Relaxed structures from a DFT study of CH3C(CH3)OH adsorbed on W(110)

They can include metastable forms and reference structures, such as a clean host or a free molecule. Learned potentials proposed many of the starting structures, and made any amorphous part.

A slab (C3H7OW64), relaxed in rev-vdW-DF2 with the first 32 atoms held:
75
Lattice="10.9878 0 0 -3.6626 10.3594 0 0 0 25" pbc="T T F"
W 0 0 6
W 2.747 0 6
W 5.494 0 6
W 8.241 0 6
W -0.916 2.59 6
W 1.831 2.59 6
W 4.578 2.59 6
W 7.325 2.59 6
W -1.831 5.18 6
W 0.916 5.18 6
W 3.663 5.18 6
W 6.41 5.18 6
W -2.747 7.769 6
W 0 7.769 6
W 2.747 7.769 6
W 5.494 7.769 6
W 0.916 1.295 8.243
W 3.663 1.295 8.243
W 6.41 1.295 8.243
W 9.156 1.295 8.243
W 0 3.885 8.243
W 2.747 3.885 8.243
W 5.494 3.885 8.243
W 8.241 3.885 8.243
W -0.916 6.475 8.243
W 1.831 6.475 8.243
W 4.578 6.475 8.243
W 7.325 6.475 8.243
W -1.831 9.064 8.243
W 0.916 9.064 8.243
W 3.663 9.064 8.243
W 6.41 9.064 8.243
W 2.737 0.009 10.494
W 5.493 0 10.479
W -0.902 2.581 10.492
W 1.83 2.598 10.485
W 4.581 2.594 10.486
W 7.328 2.59 10.486
W -1.829 5.178 10.482
W 0.915 5.181 10.488
W 3.664 5.183 10.492
W 6.408 5.176 10.489
W -0.015 7.779 10.491
W 2.743 7.77 10.488
W 5.49 7.769 10.488
W 8.241 7.759 10.479
W -3.649 10.35 10.504
W 4.58 10.357 10.484
W 3.692 1.322 12.62
W 9.139 1.291 12.64
W 0.01 3.886 12.648
W 7.323 6.452 12.635
W 0.91 9.084 12.649
W 0.905 1.313 12.743
W 6.414 1.294 12.654
W 2.755 3.905 12.659
W 5.496 3.887 12.663
W 8.249 3.88 12.656
W -0.934 6.487 12.653
W 1.822 6.481 12.657
W 4.568 6.465 12.661
W 3.649 9.063 12.65
W 6.377 9.052 12.655
W -1.836 9.059 12.763
O 1.02 0.843 14.868
H 6.425 9.306 14.866
C -2.367 9.694 14.883
H 1.777 1.313 15.274
C 7.351 9.108 15.476
H -0.293 9.994 15.516
H 7.448 8.023 15.604
H -0.972 8.41 15.924
C -1.209 9.481 15.852
H 7.107 9.574 16.451
H -1.477 9.842 16.866

A slab (C3H7OW64), relaxed in rev-vdW-DF2 with the first 32 atoms held:
75
Lattice="10.9878 0 0 -3.6626 10.3594 0 0 0 25" pbc="T T F"
W 0 0 6
W 2.747 0 6
W 5.494 0 6
W 8.241 0 6
W -0.916 2.59 6
W 1.831 2.59 6
W 4.578 2.59 6
W 7.325 2.59 6
W -1.831 5.18 6
W 0.916 5.18 6
W 3.663 5.18 6
W 6.41 5.18 6
W -2.747 7.769 6
W 0 7.769 6
W 2.747 7.769 6
W 5.494 7.769 6
W 0.916 1.295 8.243
W 3.663 1.295 8.243
W 6.41 1.295 8.243
W 9.156 1.295 8.243
W 0 3.885 8.243
W 2.747 3.885 8.243
W 5.494 3.885 8.243
W 8.241 3.885 8.243
W -0.916 6.475 8.243
W 1.831 6.475 8.243
W 4.578 6.475 8.243
W 7.325 6.475 8.243
W -1.831 9.064 8.243
W 0.916 9.064 8.243
W 3.663 9.064 8.243
W 6.41 9.064 8.243
W 5.481 0.01 10.504
W 8.228 0.01 10.492
W 10.985 0.002 10.482
W -0.914 2.59 10.488
W 1.845 2.579 10.491
W 4.59 2.583 10.493
W 7.333 2.591 10.485
W -1.829 5.182 10.492
W 0.917 5.176 10.488
W 3.662 5.179 10.478
W 6.412 5.184 10.486
W 0.001 7.767 10.489
W 2.744 7.771 10.484
W 5.492 7.772 10.486
W 8.238 7.767 10.489
W -0.925 10.356 10.48
W 9.155 1.305 12.648
W 2.766 3.886 12.648
W 5.51 3.923 12.619
W 3.664 9.047 12.641
W -1.852 9.055 12.635
W 0.934 1.282 12.653
W 6.429 1.292 12.744
W 0.009 3.878 12.657
W 8.257 3.899 12.659
W -0.922 6.462 12.661
W 1.834 6.462 12.65
W 4.576 6.479 12.654
W 7.326 6.478 12.663
W 0.914 9.029 12.655
W 6.402 9.071 12.656
W 3.659 1.289 12.763
C 4.43 1.014 14.886
O 5.945 1.246 14.867
H 1.122 9.176 14.882
H 6.148 2.11 15.282
H 4.039 3.077 15.505
C 0.629 9.985 15.488
H -0.429 9.722 15.612
C 3.854 2.046 15.848
H 2.764 1.922 15.925
H 1.141 9.916 16.468
H 4.285 1.917 16.862

A slab (C3H7OW64), relaxed in rev-vdW-DF2 with the first 32 atoms held:
75
Lattice="10.9878 0 0 -3.6626 10.3594 0 0 0 25" pbc="T T F"
W 0 0 6
W 2.747 0 6
W 5.494 0 6
W 8.241 0 6
W -0.916 2.59 6
W 1.831 2.59 6
W 4.578 2.59 6
W 7.325 2.59 6
W -1.831 5.18 6
W 0.916 5.18 6
W 3.663 5.18 6
W 6.41 5.18 6
W -2.747 7.769 6
W 0 7.769 6
W 2.747 7.769 6
W 5.494 7.769 6
W 0.916 1.295 8.243
W 3.663 1.295 8.243
W 6.41 1.295 8.243
W 9.156 1.295 8.243
W 0 3.885 8.243
W 2.747 3.885 8.243
W 5.494 3.885 8.243
W 8.241 3.885 8.243
W -0.916 6.475 8.243
W 1.831 6.475 8.243
W 4.578 6.475 8.243
W 7.325 6.475 8.243
W -1.831 9.064 8.243
W 0.916 9.064 8.243
W 3.663 9.064 8.243
W 6.41 9.064 8.243
W -0.001 0.002 10.489
W 5.48 0.006 10.492
W 8.237 0.003 10.487
W -0.914 2.592 10.482
W 1.846 2.578 10.502
W 4.576 2.591 10.5
W 7.322 2.596 10.491
W -1.829 5.178 10.491
W 0.923 5.172 10.489
W 3.662 5.177 10.496
W 6.417 5.184 10.489
W 0.002 7.766 10.485
W 2.746 7.77 10.48
W 5.495 7.774 10.488
W 8.237 7.764 10.492
W -0.926 10.335 10.458
W 0.91 1.286 12.644
W 4.592 6.519 12.638
W -1.831 9.059 12.644
W 0.912 9.066 12.649
W 3.665 1.262 12.741
W 6.435 1.286 12.66
W 9.158 1.301 12.654
W 0.017 3.879 12.654
W 2.732 3.938 12.691
W 5.516 3.881 12.672
W 8.234 3.888 12.657
W -0.907 6.47 12.655
W 1.852 6.483 12.66
W 7.33 6.481 12.663
W 3.658 9.071 12.657
W 6.413 9.067 12.662
O 4.016 3.529 14.511
C 3.857 2.016 14.869
H 6.046 1.785 15.041
H 1.745 2.338 15.326
H 3.95 4.143 15.284
C 5.113 1.627 15.626
C 2.655 1.925 15.79
H 5.064 0.563 15.897
H 2.462 0.866 16.02
H 5.228 2.219 16.558
H 2.835 2.45 16.751

A slab (C3H7OW64), relaxed in rev-vdW-DF2 with the first 32 atoms held:
75
Lattice="10.9878 0 0 -3.6626 10.3594 0 0 0 25" pbc="T T F"
W 0 0 6
W 2.747 0 6
W 5.494 0 6
W 8.241 0 6
W -0.916 2.59 6
W 1.831 2.59 6
W 4.578 2.59 6
W 7.325 2.59 6
W -1.831 5.18 6
W 0.916 5.18 6
W 3.663 5.18 6
W 6.41 5.18 6
W -2.747 7.769 6
W 0 7.769 6
W 2.747 7.769 6
W 5.494 7.769 6
W 0.916 1.295 8.243
W 3.663 1.295 8.243
W 6.41 1.295 8.243
W 9.156 1.295 8.243
W 0 3.885 8.243
W 2.747 3.885 8.243
W 5.494 3.885 8.243
W 8.241 3.885 8.243
W -0.916 6.475 8.243
W 1.831 6.475 8.243
W 4.578 6.475 8.243
W 7.325 6.475 8.243
W -1.831 9.064 8.243
W 0.916 9.064 8.243
W 3.663 9.064 8.243
W 6.41 9.064 8.243
W 2.745 0.003 10.486
W 10.985 0 10.482
W 1.819 2.6 10.491
W 4.575 2.591 10.483
W 7.314 2.586 10.479
W 10.059 2.601 10.505
W -1.82 5.174 10.496
W 0.924 5.181 10.483
W 3.666 5.18 10.485
W 6.423 5.169 10.49
W -2.746 7.768 10.479
W 0.001 7.773 10.489
W 2.749 7.772 10.492
W 5.496 7.766 10.487
W 1.828 10.357 10.49
W 4.579 10.357 10.489
W 0.917 1.281 12.643
W 6.389 1.285 12.637
W -0.904 6.51 12.625
W 7.341 6.477 12.647
W 6.414 9.055 12.649
W 3.655 1.3 12.658
W 9.155 1.262 12.652
W 0.025 3.878 12.742
W 2.741 3.893 12.651
W 5.507 3.87 12.652
W 1.85 6.489 12.651
W 4.588 6.466 12.654
W -1.833 9.071 12.655
W 0.919 9.069 12.663
W 3.659 9.054 12.661
W 8.234 3.878 12.764
O -0.533 3.99 14.847
H 9.399 1.437 14.908
C 8.985 3.626 14.898
C 8.898 2.241 15.512
H -0.002 3.473 15.489
H 8.511 5.674 15.495
H 7.851 1.95 15.666
C 8.342 4.642 15.839
H 7.257 4.474 15.893
H 9.413 2.199 16.497
H 8.761 4.542 16.86

A slab (C3H7OW64), relaxed in rev-vdW-DF2 with the first 32 atoms held:
75
Lattice="10.9878 0 0 -3.6626 10.3594 0 0 0 25" pbc="T T F"
W 0 0 6
W 2.747 0 6
W 5.494 0 6
W 8.241 0 6
W -0.916 2.59 6
W 1.831 2.59 6
W 4.578 2.59 6
W 7.325 2.59 6
W -1.831 5.18 6
W 0.916 5.18 6
W 3.663 5.18 6
W 6.41 5.18 6
W -2.747 7.769 6
W 0 7.769 6
W 2.747 7.769 6
W 5.494 7.769 6
W 0.916 1.295 8.243
W 3.663 1.295 8.243
W 6.41 1.295 8.243
W 9.156 1.295 8.243
W 0 3.885 8.243
W 2.747 3.885 8.243
W 5.494 3.885 8.243
W 8.241 3.885 8.243
W -0.916 6.475 8.243
W 1.831 6.475 8.243
W 4.578 6.475 8.243
W 7.325 6.475 8.243
W -1.831 9.064 8.243
W 0.916 9.064 8.243
W 3.663 9.064 8.243
W 6.41 9.064 8.243
W 5.494 0.001 10.478
W 8.239 0.004 10.488
W 1.824 2.589 10.485
W 4.567 2.596 10.493
W 7.312 2.601 10.491
W 10.071 2.59 10.488
W -1.828 5.178 10.482
W 0.928 5.169 10.492
W 3.676 5.17 10.504
W 6.419 5.183 10.48
W -2.744 7.772 10.489
W 0.001 7.767 10.486
W 2.75 7.768 10.484
W 5.493 7.772 10.489
W -0.918 10.355 10.486
W 7.323 10.357 10.492
W 3.647 1.257 12.619
W 6.39 1.294 12.648
W 0.002 3.874 12.648
W 1.83 6.492 12.641
W 7.346 6.485 12.635
W 0.899 1.28 12.659
W 9.147 1.302 12.657
W 2.727 3.888 12.743
W 8.223 3.898 12.653
W -0.908 6.468 12.656
W 4.58 6.51 12.656
W -1.832 9.062 12.663
W 0.918 9.06 12.654
W 3.66 9.078 12.65
W 6.416 9.077 12.661
W 5.498 3.891 12.764
O 3.213 3.929 14.867
C 4.728 4.169 14.886
H 4.363 6.365 14.876
H 3.016 3.062 15.277
H 5.13 2.109 15.512
C 4.86 5.558 15.485
H 5.917 5.826 15.61
C 5.308 3.142 15.852
H 6.397 3.274 15.931
H 4.345 5.629 16.462
H 4.874 3.271 16.865
